Relaxed structures: Fm-3m YSb(100) on Fm-3m ZrO2(111)

3 cells of YSb(100) on 5 of ZrO2(111), with [001] along [1-21]; the film is strained by +0.5% and −3.3% in the plane and +0.5% along its normal. The learned potential PET-MAD placed the film on the substrate, for up to three pairs of terminations. DFT then relaxed up to 6 Å on each side of the interface, with the rest of the substrate held and the rest of the film rigid, and the same atoms of each slab alone.

The interface (70 O, 12 Sb, 12 Y and 35 Zr atoms), relaxed in r2SCAN+rVV10:
129
Lattice="0 6.2226 0 -8.9815 -3.1113 0 0 0 44.8" pbc="T T F"
O -8.979 -1.037 6.804
O -5.386 -1.037 6.804
O -7.182 2.074 6.804
O -3.59 2.074 6.804
O -1.793 5.186 6.804
Zr -7.187 -0.008 7.598
Zr -3.594 -0.008 7.598
Zr -5.391 3.103 7.598
Zr -1.798 3.103 7.598
Zr -0.002 6.214 7.598
O -7.183 -2.076 8.338
O -8.979 1.035 8.338
O -5.387 1.035 8.338
O -1.794 1.035 8.338
O -3.591 4.146 8.338
O -7.184 -0.002 9.745
O -3.592 -0.002 9.745
O -5.388 3.109 9.745
O -1.796 3.109 9.745
O 0.001 6.22 9.745
Zr -7.19 -2.076 10.491
Zr -5.393 1.035 10.491
Zr -1.801 1.035 10.491
Zr -3.597 4.146 10.491
Zr -0.004 4.146 10.491
O -5.388 -1.039 11.22
O -7.184 2.072 11.22
O -3.592 2.072 11.22
O 0.001 2.073 11.22
O -1.796 5.184 11.22
O -7.185 -2.074 12.69
O -5.389 1.037 12.69
O -1.796 1.037 12.69
O -3.593 4.148 12.69
O 0 4.148 12.69
Zr -5.389 -1.037 13.423
Zr -7.185 2.074 13.423
Zr -3.593 2.074 13.423
Zr 0 2.074 13.423
Zr -1.796 5.186 13.423
O -7.185 0 14.157
O -3.593 0 14.157
O 0 0 14.157
O -5.389 3.111 14.157
O -1.796 3.111 14.157
O -5.389 -1.037 15.623
O -7.185 2.074 15.623
O -3.593 2.074 15.623
O 0 2.074 15.623
O -1.796 5.186 15.623
Zr -7.185 0 16.357
Zr -3.593 0 16.357
Zr 0 0 16.357
Zr -5.389 3.111 16.357
Zr -1.796 3.111 16.357
O -7.185 -2.074 17.09
O -5.389 1.037 17.09
O -1.796 1.037 17.09
O -3.593 4.148 17.09
O 0 4.148 17.09
O -7.185 0 18.557
O -3.593 0 18.557
O 0 0 18.557
O -5.389 3.111 18.557
O -1.796 3.111 18.557
Zr -7.185 -2.074 19.29
Zr -5.389 1.037 19.29
Zr -1.796 1.037 19.29
Zr -3.593 4.148 19.29
Zr 0 4.148 19.29
O -5.389 -1.037 20.023
O -7.185 2.074 20.023
O -3.593 2.074 20.023
O 0 2.074 20.023
O -1.796 5.186 20.023
O -1.796 0.992 21.405
O -7.194 -2.157 21.525
O -5.38 0.955 21.524
O -8.951 1.171 21.538
O -3.624 4.282 21.537
Zr -5.453 -1.113 22.177
Zr -7.12 1.997 22.177
Zr -3.498 2.083 22.27
Zr -0.096 2.083 22.273
Zr -1.797 5.217 22.268
O -1.797 3.119 22.745
O -7.251 -0.104 22.939
O -5.322 3.008 22.94
O -3.344 0.208 23.196
O -0.252 0.209 23.2
O -5.246 -1.034 24.216
O -7.33 2.077 24.215
O -3.424 2.357 24.619
O -0.168 2.363 24.615
O -1.799 4.955 24.726
Zr -7.145 0.04 25.022
Zr -5.43 3.151 25.023
Zr -3.647 0.004 25.297
Zr -8.927 3.114 25.3
O -7.156 -2.025 25.544
O -5.421 1.086 25.545
Zr -1.796 3.09 25.543
O -1.795 0.91 26.206
O -8.35 1.278 26.299
O -4.228 4.389 26.299
Sb -7.8 -1.99 28.502
Y -1.795 0.957 28.53
Y -7.808 1.148 28.498
Sb -4.775 1.124 28.5
Sb -1.798 4.038 28.482
Y -4.767 4.261 28.496
Y -7.789 -2.083 31.626
Y -4.787 1.026 31.626
Y -1.798 4.097 31.625
Sb -7.786 1.033 31.657
Sb -1.797 0.984 31.667
Sb -4.79 4.142 31.657
Sb -7.785 -2.095 34.706
Sb -4.791 1.016 34.706
Sb -1.797 4.127 34.706
Y -7.785 1.013 34.794
Y -1.797 1.013 34.794
Y -4.791 4.124 34.794
Y -7.787 -2.098 37.702
Y -4.793 1.013 37.702
Y -1.799 4.124 37.702
Sb -7.785 1.015 37.978
Sb -1.798 1.015 37.978
Sb -4.792 4.127 37.978

The strained slab of Fm-3m YSb(100) alone (12 Sb and 12 Y atoms), relaxed in r2SCAN+rVV10:
24
Lattice="0 6.2226 0 -8.9815 -3.1113 0 0 0 23.04" pbc="T T F"
Sb -7.788 -2.097 6.748
Sb -4.794 1.015 6.748
Sb -1.8 4.126 6.749
Y -7.788 1.015 6.996
Y -1.8 1.015 6.996
Y -4.794 4.126 6.996
Y -7.788 -2.097 9.921
Y -4.794 1.014 9.921
Y -1.8 4.125 9.921
Sb -7.788 1.014 10.013
Sb -1.8 1.014 10.013
Sb -4.794 4.125 10.013
Sb -7.788 -2.097 13.024
Sb -4.794 1.014 13.024
Sb -1.8 4.126 13.024
Y -7.788 1.012 13.113
Y -1.8 1.012 13.113
Y -4.794 4.123 13.113
Y -7.79 -2.1 16.02
Y -4.796 1.012 16.02
Y -1.802 4.123 16.02
Sb -7.789 1.014 16.296
Sb -1.801 1.014 16.296
Sb -4.795 4.125 16.296
